Relaxed surfaces of TeSb2S2 (R-3m)

Miller indices refer to the conventional cell with roughly a = 4.0 Å, c = 27.7 Å. A slab's termination, or an adsorbate's site, needn't be the most stable one. Unless it was free, the lattice is the bulk crystal's, which may come from another functional.

A (0001) slab (4 S, 4 Sb and 2 Te atoms), relaxed in r2SCAN+rVV10:
10
Lattice="4.026 0 0 -2.013 3.4866 0 0 0 30.7889" pbc="T T F"
S 0 0 7.131
Sb 2.013 1.162 8.473
Te 0 2.324 10.561
Sb 0 0 12.641
S 2.013 1.162 13.988
S 0 2.324 16.801
Sb 0 0 18.148
Te 2.013 1.162 20.228
Sb 0 2.324 22.316
S 0 0 23.658

A (0 1 -1 11) slab (12 S, 12 Sb and 6 Te atoms), relaxed in r2SCAN+rVV10 with the first 12 atoms held:
30
Lattice="4.026 0 0 2.013 15.9934 0 0 0 27.4764" pbc="T T F"
S 2.013 14.121 11.33
Sb 4.026 15.859 11.708
S 2.013 8.776 11.956
Te 4.026 2.058 12.691
S 4.026 11.334 13.425
Sb 2.013 4.251 13.673
Sb 2.013 13.072 13.803
S 4.026 5.989 14.051
Te 4.026 15.264 14.786
S 2.013 8.547 15.52
Sb 4.026 1.464 15.768
S 2.013 3.202 16.146
S 4.027 3.604 7.276
Sb 2.015 5.551 7.785
Te 4.028 7.654 8.381
S 2.013 0.77 9.115
Sb 4.027 2.463 9.435
Sb 2.012 9.998 9.725
S 4.024 11.459 10.115
Te 2.014 4.76 10.531
Sb 4.026 7.015 11.421
Sb 4.026 10.307 16.055
Te 2.012 12.563 16.945
S 4.028 5.863 17.362
Sb 2.014 7.325 17.752
Sb 4.026 14.859 18.042
S 4.027 0.559 18.361
Te 4.024 9.669 19.095
Sb 2.011 11.772 19.691
S 4.025 13.718 20.201
